Relaxed structures from a DFT study of interstitial N at the coincidence interface of Pnma NiSi(010) with Ta-terminated WC-type TaN(0001)

They can include metastable forms and reference structures, such as a clean host or a free molecule. Learned potentials proposed many of the starting structures, and made any amorphous part.

A periodic cell (N58Ni72Si72Ta76), relaxed in r2SCAN with the first 58 atoms held:
278
Lattice="5.1101 5.5699 0 -15.3303 11.1397 0 -0.7997 1.3897 23.2833" pbc="T T T"
Ni -5.706 10.782 0.133
Si 3.203 4.311 0.188
Ni 1.537 6.147 0.25
Si -11.714 9.911 0.244
Ni -13.407 11.469 0.21
Si -9.02 13.521 0.212
Ni -1.057 0.913 0.331
Si 0.641 2.353 0.281
Si -1.726 4.547 0.31
Si -9.802 7.371 0.289
Si -7.123 8.72 0.261
Ni -8.191 11.133 0.304
Ni -10.764 12.067 0.304
Ni -5.947 6.6 0.428
Ni -0.877 6.773 0.406
Si -4.217 8.342 0.368
Si -1.801 9.191 0.352
Ni -3.2 11.145 0.428
Ni -3.438 6.082 0.469
Si 0.846 8.458 0.471
N -1.903 2.437 19.924
N 2.139 5.364 19.903
N 0.242 7.666 19.917
N -12.416 11.509 19.925
N -9.488 11.824 19.906
N -6.497 12.125 19.926
N -14.309 13.854 19.919
N -11.359 14.149 19.904
N -8.415 14.457 19.9
N -10.294 16.795 19.917
N -3.801 4.75 19.964
N -0.84 5.051 19.951
N -5.695 7.109 19.98
N -2.747 7.384 19.996
N -10.554 9.184 19.959
N -7.588 9.476 19.951
N -4.634 9.766 19.971
N -1.7 10.045 20.001
N -3.565 12.411 19.983
Ta 1.862 7.042 21.324
Ta -7.904 11.197 21.326
Ta -9.766 13.466 21.331
Ta -0.34 1.745 21.382
Ta 0.819 4.392 21.363
Ta -4.139 6.348 21.449
Ta -1.116 6.737 21.421
Ta -5.986 8.781 21.414
Ta -0.087 9.301 21.376
Ta -4.951 11.445 21.409
Ta -12.706 13.131 21.354
Ta -6.839 13.784 21.362
Ta -11.604 15.769 21.408
Ta -8.736 16.132 21.385
Ta -2.147 4.115 21.474
Ta -7.13 6.185 21.466
Ta -8.928 8.512 21.467
Ta -3.072 9.076 21.471
Ta -10.824 10.837 21.452
Ni -10.802 14.222 1.745
Si -9.957 16.373 1.747
Si -7.134 12.459 1.812
Si -12.508 12.718 1.822
Ni -0.782 3.153 1.944
Ni 1.772 3.724 1.888
Si 0.136 5.349 1.931
Si 2.613 7.226 1.946
Si -9.846 10.75 1.916
Ni -8.219 14.826 1.861
Ni -10.767 8.619 1.973
Ni -3.256 3.907 2.14
Si -4.984 5.39 2.105
Si -7.456 6.958 2.126
Ni -5.753 8.607 2.128
Si -2.362 7.162 2.155
Ni -0.66 8.708 2.222
Ni -8.224 9.203 2.197
Si -4.847 10.792 2.187
Ni -3.191 9.308 2.259
Ni -0.768 0.951 3.44
Si 3.476 4.33 3.436
Si 0.92 2.448 3.537
Ni -13.498 11.406 3.498
Ni -10.909 12.1 3.485
Si -9.217 13.594 3.494
Ni 1.786 5.88 3.608
Si -11.79 9.907 3.565
Ni -8.349 11.409 3.627
Si -1.604 4.427 3.695
Ni -0.743 6.584 3.749
Si -9.287 7.982 3.733
Ni -3.323 5.894 3.808
Si 0.944 8.097 3.778
Si -6.692 9.85 3.809
Ni -5.848 12.061 3.766
Ni -5.874 6.545 3.884
Si -4.214 8.066 3.864
Si -1.6 9.938 3.873
Ni -3.313 11.39 3.868
Si -12.54 12.704 5.138
Ni -10.871 14.218 5.125
Si -10.015 16.398 5.116
Ni -0.622 3.097 5.232
Ni 1.921 3.749 5.194
Si 2.81 7.159 5.221
Si -10.018 10.826 5.219
Ni -8.326 14.881 5.2
Si 0.263 5.285 5.331
Ni -10.903 8.632 5.316
Si -7.48 12.695 5.306
Ni -3.177 3.783 5.411
Ni -8.354 9.289 5.381
Si -4.893 5.271 5.511
Si -7.477 7.112 5.525
Si -2.324 7.155 5.454
Ni -0.634 8.663 5.493
Ni -3.226 9.303 5.533
Si -4.939 10.799 5.492
Ni -5.792 8.627 5.569
Ni -0.706 0.991 6.789
Ni -13.518 11.454 6.79
Si -9.337 13.633 6.847
Si -11.808 15.453 6.845
Si 0.941 2.535 6.912
Ni 1.909 5.886 6.917
Si -11.844 9.915 6.926
Ni -8.499 11.427 6.939
Ni -11.003 12.113 6.868
Si -1.491 4.392 6.973
Ni -0.638 6.565 7.041
Si -9.39 8.001 7.044
Ni -3.24 5.844 7.1
Si 1.047 8.073 7.103
Ni -5.966 12.094 7.092
Ni -5.863 6.515 7.205
Si -4.167 8.037 7.238
Si -6.855 9.895 7.165
Si -1.612 9.876 7.227
Ni -3.335 11.369 7.156
Si -10.023 16.492 8.406
Ni 1.988 3.738 8.546
Si -12.569 12.675 8.518
Ni -10.872 14.228 8.549
Ni -8.377 14.95 8.451
Ni -0.503 3.283 8.647
Si 3.004 7.093 8.586
Si -10.086 10.875 8.574
Si -7.69 12.734 8.637
Ni -3.022 3.768 8.687
Si 0.495 5.428 8.736
Si -2.217 7.044 8.721
Ni -11.067 8.629 8.733
Ni -8.49 9.208 8.688
Si -4.821 5.231 8.814
Si -7.55 7.102 8.836
Ni -5.866 8.63 8.805
Ni -0.505 8.594 8.807
Si -4.975 10.877 8.754
Ni -3.225 9.293 8.901
Ni -13.674 11.54 10.137
Ni -11.108 12.218 10.338
Ni 2.296 5.636 10.391
Ni -3.219 5.659 10.419
Ni -5.881 6.544 10.433
Si -12.159 9.925 10.425
Si -9.607 14.824 10.378
Si 0.811 2.6 10.462
Si -1.132 4.742 10.52
Si -9.845 7.594 10.52
Ni -6.565 11.909 10.536
Si -12.125 14.572 10.489
Ni -1.75 2.488 10.633
Si 4.504 6.019 10.595
Ni 0.128 6.701 10.593
Si -4.239 7.952 10.591
Si -7.352 9.643 10.619
Si -1.465 9.996 10.622
Ni -3.219 11.498 10.577
Si -8.882 11.918 10.598
Si 1.158 8.787 10.661
Ni -9.899 9.831 10.673
Ni -2.034 7.851 10.776
Ni -5.072 9.966 10.757
N -8.235 14.461 11.486
Ta 0.734 4.399 12.643
Ta -12.705 13.189 12.64
Ta 1.803 6.988 12.697
Ta -13.762 10.575 12.744
Ta -9.682 13.47 12.724
Ta -6.703 13.778 12.7
Ta -11.637 15.825 12.711
Ta -0.357 1.768 12.788
Ta -2.305 4.082 12.761
Ta -7.026 6.101 12.789
Ta -4.1 6.418 12.776
Ta -1.188 6.63 12.779
Ta -8.823 8.482 12.771
Ta -5.959 8.732 12.772
Ta -3.069 9.146 12.756
Ta -0.122 9.319 12.778
Ta -10.773 10.913 12.751
Ta -7.82 11.111 12.792
Ta -4.895 11.457 12.776
N -11.337 14.147 14.148
N -1.943 2.411 14.195
N 1.031 2.732 14.169
N -3.854 4.756 14.235
N -0.876 5.031 14.204
N 2.099 5.353 14.158
N -8.631 6.819 14.242
N -5.685 7.098 14.248
N -2.765 7.408 14.216
N 0.192 7.661 14.198
N -10.504 9.182 14.186
N -7.535 9.458 14.244
N -4.638 9.76 14.227
N -1.691 10.041 14.247
N -12.409 11.518 14.173
N -9.437 11.822 14.207
N -6.475 12.13 14.204
N -8.352 14.455 14.201
N -10.258 16.792 14.186
Ta -0.322 1.74 15.617
Ta -2.219 4.071 15.635
Ta 0.75 4.373 15.589
Ta -1.145 6.708 15.641
Ta 1.819 7.007 15.606
Ta -8.919 8.489 15.647
Ta -13.765 10.546 15.612
Ta -10.804 10.837 15.62
Ta -7.839 11.134 15.64
Ta -12.691 13.18 15.585
Ta -9.729 13.477 15.608
Ta -6.761 13.775 15.618
Ta -11.619 15.812 15.595
Ta -7.05 6.135 15.673
Ta -4.098 6.42 15.661
Ta -5.968 8.776 15.662
Ta -3.023 9.062 15.659
Ta -0.069 9.345 15.65
Ta -4.888 11.421 15.653
N 2.099 5.35 17.039
N -12.418 11.52 17.049
N -14.302 13.863 17.042
N -11.348 14.156 17.037
N -8.384 14.455 17.048
N -10.27 16.789 17.05
N -1.935 2.423 17.06
N -3.824 4.758 17.095
N -0.862 5.053 17.072
N -5.7 7.109 17.112
N -2.75 7.4 17.104
N 0.21 7.692 17.076
N -10.535 9.179 17.071
N -7.578 9.465 17.089
N -4.621 9.754 17.102
N -1.673 10.039 17.111
N -9.462 11.813 17.059
N -6.498 12.112 17.075
N -3.544 12.399 17.104
Ta -0.324 1.745 18.495
Ta -2.205 4.082 18.532
Ta 0.756 4.378 18.494
Ta -1.135 6.714 18.53
Ta 1.833 7.014 18.488
Ta -8.932 8.495 18.542
Ta -5.975 8.777 18.545
Ta -0.059 9.351 18.532
Ta -10.819 10.834 18.516
Ta -7.858 11.131 18.503
Ta -4.898 11.423 18.537
Ta -12.7 13.178 18.483
Ta -9.745 13.476 18.48
Ta -6.781 13.776 18.506
Ta -11.623 15.815 18.489
Ta -8.665 16.112 18.496
Ta -7.053 6.136 18.562
Ta -4.093 6.421 18.555
Ta -3.018 9.062 18.562

A periodic cell (N58Ni72Si72Ta76), relaxed in r2SCAN with the first 58 atoms held:
278
Lattice="5.1101 5.5699 0 -15.3303 11.1397 0 -0.7997 1.3897 23.2833" pbc="T T T"
Ni -5.706 10.782 0.133
Si 3.203 4.311 0.188
Ni 1.537 6.147 0.25
Si -11.714 9.911 0.244
Ni -13.407 11.469 0.21
Si -9.02 13.521 0.212
Ni -1.057 0.913 0.331
Si 0.641 2.353 0.281
Si -1.726 4.547 0.31
Si -9.802 7.371 0.289
Si -7.123 8.72 0.261
Ni -8.191 11.133 0.304
Ni -10.764 12.067 0.304
Ni -5.947 6.6 0.428
Ni -0.877 6.773 0.406
Si -4.217 8.342 0.368
Si -1.801 9.191 0.352
Ni -3.2 11.145 0.428
Ni -3.438 6.082 0.469
Si 0.846 8.458 0.471
N -1.903 2.437 19.924
N 2.139 5.364 19.903
N 0.242 7.666 19.917
N -12.416 11.509 19.925
N -9.488 11.824 19.906
N -6.497 12.125 19.926
N -14.309 13.854 19.919
N -11.359 14.149 19.904
N -8.415 14.457 19.9
N -10.294 16.795 19.917
N -3.801 4.75 19.964
N -0.84 5.051 19.951
N -5.695 7.109 19.98
N -2.747 7.384 19.996
N -10.554 9.184 19.959
N -7.588 9.476 19.951
N -4.634 9.766 19.971
N -1.7 10.045 20.001
N -3.565 12.411 19.983
Ta 1.862 7.042 21.324
Ta -7.904 11.197 21.326
Ta -9.766 13.466 21.331
Ta -0.34 1.745 21.382
Ta 0.819 4.392 21.363
Ta -4.139 6.348 21.449
Ta -1.116 6.737 21.421
Ta -5.986 8.781 21.414
Ta -0.087 9.301 21.376
Ta -4.951 11.445 21.409
Ta -12.706 13.131 21.354
Ta -6.839 13.784 21.362
Ta -11.604 15.769 21.408
Ta -8.736 16.132 21.385
Ta -2.147 4.115 21.474
Ta -7.13 6.185 21.466
Ta -8.928 8.512 21.467
Ta -3.072 9.076 21.471
Ta -10.824 10.837 21.452
Ni -10.789 14.23 1.745
Si -7.083 12.451 1.784
Si -12.495 12.724 1.818
Si -9.947 16.382 1.753
Ni -0.769 3.15 1.945
Ni 1.786 3.726 1.895
Si 0.149 5.347 1.932
Si -9.828 10.757 1.914
Ni -8.206 14.838 1.851
Si 2.626 7.219 1.95
Ni -10.742 8.627 1.968
Ni -3.239 3.897 2.141
Si -4.969 5.379 2.097
Si -7.435 6.963 2.122
Ni -5.73 8.601 2.124
Si -2.343 7.151 2.157
Ni -0.642 8.698 2.22
Ni -8.195 9.218 2.198
Si -4.819 10.784 2.176
Ni -3.167 9.299 2.255
Si 3.509 4.33 3.45
Ni -0.743 0.953 3.457
Si 0.941 2.454 3.547
Si -11.754 9.928 3.548
Ni -13.47 11.419 3.497
Ni -10.875 12.118 3.479
Si -9.185 13.609 3.486
Ni 1.813 5.877 3.621
Ni -8.304 11.425 3.604
Si -1.579 4.411 3.704
Si -9.242 7.976 3.716
Ni -3.297 5.882 3.806
Ni -0.718 6.573 3.753
Si 0.97 8.086 3.783
Si -6.649 9.86 3.795
Ni -5.803 12.063 3.755
Ni -5.841 6.534 3.876
Si -4.181 8.054 3.856
Si -1.569 9.927 3.87
Ni -3.274 11.382 3.85
Si -12.491 12.712 5.136
Ni -10.82 14.229 5.144
Si -9.969 16.416 5.139
Ni 1.958 3.749 5.204
Si 2.849 7.146 5.244
Si -9.953 10.845 5.2
Ni -8.268 14.907 5.174
Ni -0.59 3.09 5.255
Si 0.292 5.279 5.34
Ni -10.843 8.649 5.288
Ni -8.297 9.293 5.344
Si -7.419 12.719 5.271
Ni -3.149 3.773 5.416
Si -4.861 5.261 5.509
Si -7.433 7.106 5.507
Si -2.296 7.141 5.455
Ni -5.743 8.619 5.548
Ni -0.605 8.653 5.495
Ni -3.183 9.292 5.526
Si -4.882 10.785 5.464
Ni -0.66 0.975 6.847
Ni -13.44 11.464 6.801
Si -9.206 13.647 6.828
Si -11.756 15.47 6.85
Si 0.992 2.509 6.917
Ni 1.939 5.878 6.93
Si -11.747 9.952 6.894
Ni -8.409 11.446 6.907
Ni -10.911 12.137 6.852
Si -1.466 4.391 6.978
Ni -0.612 6.562 7.046
Si -9.309 8.009 7.003
Ni -5.88 12.097 7.042
Ni -3.213 5.84 7.109
Si 1.07 8.074 7.115
Si -6.782 9.9 7.135
Ni -3.295 11.369 7.145
Ni -5.826 6.509 7.193
Si -4.128 8.03 7.231
Si -1.583 9.871 7.225
Si -9.904 16.455 8.449
Si -9.955 10.884 8.543
Si -12.485 12.686 8.54
Ni -10.726 14.196 8.46
Ni -8.211 14.972 8.458
Ni -0.478 3.261 8.636
Ni 1.998 3.731 8.552
Si 3.006 7.123 8.588
Ni -8.391 9.213 8.635
Si -7.545 12.752 8.589
Ni -2.993 3.778 8.705
Si 0.499 5.423 8.741
Si -2.177 7.029 8.739
Ni -10.912 8.669 8.673
Si -4.94 10.889 8.748
Si -4.804 5.235 8.819
Si -7.508 7.103 8.822
Ni -5.814 8.627 8.794
Ni -0.486 8.607 8.818
Ni -3.201 9.292 8.899
Ni -13.534 11.562 10.194
Ni -10.996 12.03 10.226
Si -11.833 15.025 10.152
Ni -3.216 5.663 10.433
Ni 2.289 5.714 10.415
Ni -5.869 6.544 10.44
Si 0.878 2.647 10.46
Si -1.141 4.724 10.512
Si -9.81 7.685 10.509
Si -11.957 9.903 10.465
Ni -6.478 11.928 10.515
Si -9.164 14.698 10.457
Ni 0.101 6.692 10.589
Si -4.226 7.951 10.59
Si -7.286 9.672 10.598
Si -1.49 10.012 10.615
Ni -3.22 11.54 10.575
Si -8.748 12.216 10.625
Si -10.707 17.162 10.618
Ni -1.691 2.466 10.65
Si 1.189 8.748 10.663
Ni -9.628 9.948 10.665
Ni -2.029 7.866 10.782
Ni -5.033 9.972 10.753
N -11.501 14.125 11.574
Ta -6.766 13.785 12.646
Ta 0.687 4.42 12.658
Ta 1.774 7.005 12.712
Ta -13.833 10.53 12.688
Ta -12.787 13.135 12.729
Ta -9.827 13.501 12.689
Ta -0.388 1.778 12.811
Ta -2.324 4.089 12.768
Ta -7.04 6.113 12.79
Ta -4.116 6.425 12.78
Ta -1.208 6.639 12.788
Ta -8.827 8.494 12.766
Ta -5.968 8.745 12.77
Ta -3.081 9.157 12.757
Ta -0.137 9.329 12.771
Ta -10.812 10.847 12.75
Ta -7.856 11.138 12.779
Ta -4.923 11.476 12.766
Ta -11.69 15.835 12.776
N -8.402 14.447 14.142
N -1.97 2.416 14.208
N 1.003 2.725 14.195
N -3.872 4.764 14.238
N -0.902 5.04 14.218
N 2.059 5.362 14.177
N -8.653 6.828 14.235
N -5.701 7.106 14.248
N -2.782 7.417 14.22
N 0.17 7.671 14.205
N -10.533 9.177 14.167
N -7.552 9.466 14.233
N -4.654 9.773 14.222
N -1.705 10.049 14.245
N -12.453 11.505 14.18
N -9.47 11.814 14.192
N -6.496 12.119 14.2
N -11.398 14.155 14.206
N -10.311 16.79 14.199
Ta -0.348 1.739 15.633
Ta -2.238 4.077 15.643
Ta 0.724 4.376 15.602
Ta -1.165 6.716 15.648
Ta 1.796 7.013 15.619
Ta -8.939 8.492 15.641
Ta -10.829 10.835 15.613
Ta -7.862 11.136 15.629
Ta -4.906 11.427 15.647
Ta -12.723 13.171 15.615
Ta -9.754 13.472 15.6
Ta -6.788 13.773 15.594
Ta -11.649 15.813 15.624
Ta -8.683 16.104 15.599
Ta -7.065 6.142 15.671
Ta -4.114 6.428 15.663
Ta -5.985 8.783 15.659
Ta -3.039 9.07 15.659
Ta -0.086 9.353 15.651
N -11.362 14.15 17.048
N -8.4 14.451 17.038
N -1.95 2.427 17.068
N -3.837 4.764 17.097
N -0.877 5.057 17.078
N 2.079 5.353 17.052
N -5.713 7.115 17.11
N -2.763 7.406 17.106
N 0.195 7.698 17.08
N -10.554 9.176 17.06
N -7.592 9.468 17.084
N -4.634 9.759 17.1
N -1.685 10.045 17.111
N -12.436 11.509 17.051
N -9.479 11.81 17.052
N -6.514 12.116 17.064
N -3.557 12.403 17.1
N -14.321 13.863 17.056
N -10.284 16.786 17.058
Ta -0.333 1.744 18.502
Ta -2.213 4.084 18.536
Ta 0.746 4.379 18.501
Ta -1.143 6.717 18.533
Ta 1.824 7.016 18.493
Ta -8.94 8.496 18.539
Ta -5.983 8.78 18.544
Ta -0.067 9.355 18.534
Ta -10.827 10.832 18.513
Ta -7.865 11.131 18.499
Ta -4.905 11.425 18.534
Ta -12.709 13.175 18.491
Ta -9.752 13.474 18.478
Ta -6.789 13.775 18.5
Ta -11.631 15.814 18.498
Ta -8.672 16.108 18.494
Ta -7.06 6.14 18.562
Ta -4.101 6.424 18.557
Ta -3.025 9.066 18.562

A periodic cell (N58Ni72Si72Ta76), relaxed in r2SCAN with the first 58 atoms held:
278
Lattice="5.1101 5.5699 0 -15.3303 11.1397 0 -0.7997 1.3897 23.2833" pbc="T T T"
Ni -5.706 10.782 0.133
Si 3.203 4.311 0.188
Ni 1.537 6.147 0.25
Si -11.714 9.911 0.244
Ni -13.407 11.469 0.21
Si -9.02 13.521 0.212
Ni -1.057 0.913 0.331
Si 0.641 2.353 0.281
Si -1.726 4.547 0.31
Si -9.802 7.371 0.289
Si -7.123 8.72 0.261
Ni -8.191 11.133 0.304
Ni -10.764 12.067 0.304
Ni -5.947 6.6 0.428
Ni -0.877 6.773 0.406
Si -4.217 8.342 0.368
Si -1.801 9.191 0.352
Ni -3.2 11.145 0.428
Ni -3.438 6.082 0.469
Si 0.846 8.458 0.471
N -1.903 2.437 19.924
N 2.139 5.364 19.903
N 0.242 7.666 19.917
N -12.416 11.509 19.925
N -9.488 11.824 19.906
N -6.497 12.125 19.926
N -14.309 13.854 19.919
N -11.359 14.149 19.904
N -8.415 14.457 19.9
N -10.294 16.795 19.917
N -3.801 4.75 19.964
N -0.84 5.051 19.951
N -5.695 7.109 19.98
N -2.747 7.384 19.996
N -10.554 9.184 19.959
N -7.588 9.476 19.951
N -4.634 9.766 19.971
N -1.7 10.045 20.001
N -3.565 12.411 19.983
Ta 1.862 7.042 21.324
Ta -7.904 11.197 21.326
Ta -9.766 13.466 21.331
Ta -0.34 1.745 21.382
Ta 0.819 4.392 21.363
Ta -4.139 6.348 21.449
Ta -1.116 6.737 21.421
Ta -5.986 8.781 21.414
Ta -0.087 9.301 21.376
Ta -4.951 11.445 21.409
Ta -12.706 13.131 21.354
Ta -6.839 13.784 21.362
Ta -11.604 15.769 21.408
Ta -8.736 16.132 21.385
Ta -2.147 4.115 21.474
Ta -7.13 6.185 21.466
Ta -8.928 8.512 21.467
Ta -3.072 9.076 21.471
Ta -10.824 10.837 21.452
Ni -10.8 14.218 1.74
Si -9.956 16.368 1.746
Si -7.112 12.449 1.803
Si -12.505 12.711 1.826
Ni -0.778 3.144 1.942
Ni 1.777 3.714 1.892
Si 0.141 5.34 1.929
Si 2.618 7.214 1.95
Si -9.841 10.746 1.913
Ni -8.215 14.824 1.859
Ni -10.76 8.617 1.969
Ni -3.248 3.894 2.143
Si -4.976 5.376 2.097
Si -7.446 6.954 2.124
Ni -5.744 8.593 2.126
Si -2.35 7.148 2.159
Ni -0.65 8.694 2.221
Ni -8.216 9.2 2.199
Si -4.836 10.778 2.182
Ni -3.178 9.296 2.255
Ni -0.763 0.934 3.446
Si 3.485 4.308 3.444
Si 0.924 2.434 3.538
Ni -13.492 11.393 3.501
Ni -10.9 12.093 3.483
Si -9.212 13.586 3.485
Ni 1.795 5.862 3.612
Si -11.779 9.898 3.564
Ni -8.333 11.403 3.615
Si -1.592 4.405 3.701
Si -9.275 7.966 3.723
Ni -3.308 5.875 3.808
Ni -0.73 6.564 3.753
Si 0.957 8.077 3.78
Si -6.672 9.842 3.8
Ni -5.832 12.049 3.767
Ni -5.854 6.525 3.878
Si -4.195 8.048 3.857
Si -1.583 9.92 3.871
Ni -3.293 11.373 3.854
Si -12.527 12.681 5.14
Ni -10.858 14.197 5.142
Si -10.013 16.376 5.12
Ni -0.613 3.071 5.244
Ni 1.93 3.721 5.202
Si 2.823 7.128 5.235
Si -9.999 10.813 5.208
Ni -8.315 14.869 5.186
Si 0.276 5.263 5.336
Ni -10.884 8.622 5.313
Si -7.467 12.697 5.289
Ni -3.162 3.758 5.417
Ni -8.326 9.277 5.35
Si -4.873 5.25 5.508
Si -7.451 7.094 5.508
Si -2.308 7.133 5.456
Ni -0.618 8.642 5.494
Ni -3.2 9.283 5.528
Si -4.907 10.769 5.468
Ni -5.764 8.604 5.553
Ni -0.696 0.945 6.815
Ni -13.509 11.41 6.783
Si 0.946 2.493 6.915
Ni 1.919 5.857 6.929
Si -11.823 9.9 6.928
Ni -8.462 11.408 6.906
Ni -10.974 12.095 6.868
Si -9.307 13.626 6.865
Si -11.81 15.403 6.869
Si -1.478 4.37 6.98
Ni -0.624 6.542 7.048
Si -9.332 7.983 7.006
Ni -5.916 12.074 7.044
Ni -3.223 5.825 7.105
Si 1.059 8.051 7.11
Si -6.821 9.875 7.143
Ni -3.31 11.352 7.144
Ni -5.839 6.497 7.194
Si -4.145 8.02 7.233
Si -1.593 9.858 7.225
Si -10.024 16.38 8.404
Si -12.584 12.64 8.491
Ni -8.316 14.891 8.506
Ni -0.496 3.244 8.648
Ni 1.981 3.696 8.558
Si 3.01 7.07 8.594
Si -9.995 10.864 8.559
Si -7.616 12.7 8.583
Ni -10.865 14.168 8.59
Ni -3.008 3.75 8.695
Si 0.498 5.397 8.745
Si -2.2 7.022 8.732
Ni -10.964 8.599 8.661
Ni -8.438 9.175 8.664
Si -4.959 10.874 8.738
Si -4.806 5.216 8.813
Si -7.514 7.08 8.826
Ni -5.838 8.622 8.801
Ni -0.494 8.581 8.809
Ni -3.213 9.281 8.897
Ni -13.66 11.345 10.059
Ni -11.062 12.089 10.223
Ni -3.218 5.647 10.428
Ni 2.306 5.644 10.409
Ni -5.865 6.531 10.434
Si -12.015 9.685 10.439
Si 0.832 2.585 10.46
Si -1.134 4.716 10.52
Si -9.764 7.657 10.492
Ni -6.5 11.979 10.504
Si -12.119 14.644 10.49
Si -9.522 14.677 10.463
Ni -1.746 2.466 10.643
Si 4.538 6.012 10.591
Ni 0.121 6.68 10.589
Si -4.24 7.961 10.591
Si -7.317 9.701 10.601
Si -1.463 9.99 10.616
Ni -3.207 11.495 10.568
Si -8.808 12.171 10.619
Si 1.156 8.767 10.662
Ni -9.702 9.927 10.668
Ni -2.036 7.849 10.778
Ni -5.062 9.986 10.751
N -12.429 11.56 11.553
Ta 0.717 4.427 12.647
Ta 1.79 7.004 12.706
Ta -13.782 10.534 12.716
Ta -12.737 13.216 12.688
Ta -9.743 13.494 12.731
Ta -6.71 13.787 12.66
Ta -11.653 15.857 12.741
Ta -0.365 1.788 12.798
Ta -2.313 4.089 12.766
Ta -7.031 6.118 12.784
Ta -4.106 6.431 12.776
Ta -1.199 6.64 12.782
Ta -8.826 8.51 12.768
Ta -5.969 8.754 12.768
Ta -3.075 9.162 12.752
Ta -0.127 9.334 12.777
Ta -10.826 10.896 12.75
Ta -7.836 11.162 12.779
Ta -4.906 11.484 12.769
N -1.955 2.422 14.203
N 1.019 2.739 14.187
N -3.862 4.768 14.237
N -0.885 5.042 14.207
N 2.084 5.368 14.165
N -8.64 6.835 14.235
N -5.692 7.111 14.244
N -2.772 7.42 14.215
N 0.182 7.674 14.2
N -10.513 9.196 14.175
N -7.541 9.475 14.234
N -4.646 9.776 14.22
N -1.698 10.054 14.244
N -12.429 11.517 14.204
N -9.447 11.821 14.206
N -6.482 12.122 14.211
N -11.365 14.166 14.172
N -8.376 14.463 14.166
N -10.268 16.801 14.193
Ta -0.332 1.747 15.623
Ta -2.227 4.08 15.639
Ta 0.74 4.381 15.598
Ta -1.154 6.718 15.643
Ta 1.81 7.017 15.613
Ta -8.926 8.499 15.643
Ta -10.814 10.841 15.623
Ta -7.849 11.14 15.635
Ta -4.895 11.431 15.649
Ta -12.706 13.187 15.605
Ta -9.74 13.48 15.608
Ta -6.772 13.781 15.602
Ta -11.63 15.819 15.609
Ta -8.669 16.115 15.614
Ta -7.057 6.145 15.669
Ta -4.105 6.43 15.66
Ta -5.975 8.786 15.657
Ta -3.03 9.072 15.657
Ta -0.077 9.356 15.651
N 2.091 5.357 17.046
N -11.353 14.159 17.045
N -8.389 14.456 17.047
N -1.942 2.429 17.064
N -3.83 4.765 17.095
N -0.868 5.06 17.075
N -5.706 7.116 17.109
N -2.756 7.408 17.103
N 0.204 7.699 17.077
N -10.544 9.181 17.067
N -7.583 9.471 17.086
N -4.626 9.761 17.099
N -1.678 10.046 17.109
N -12.427 11.52 17.053
N -9.468 11.816 17.059
N -6.504 12.119 17.068
N -3.549 12.406 17.1
N -14.311 13.869 17.052
N -10.277 16.794 17.055
Ta -0.328 1.747 18.498
Ta -2.209 4.086 18.533
Ta 0.751 4.381 18.498
Ta -1.139 6.718 18.531
Ta 1.829 7.018 18.49
Ta -8.935 8.497 18.54
Ta -5.978 8.78 18.543
Ta -0.062 9.355 18.532
Ta -10.822 10.835 18.516
Ta -7.861 11.133 18.501
Ta -4.901 11.426 18.535
Ta -12.704 13.179 18.488
Ta -9.748 13.477 18.48
Ta -6.784 13.777 18.503
Ta -11.626 15.817 18.494
Ta -8.668 16.112 18.497
Ta -7.056 6.14 18.561
Ta -4.096 6.425 18.555
Ta -3.021 9.066 18.561
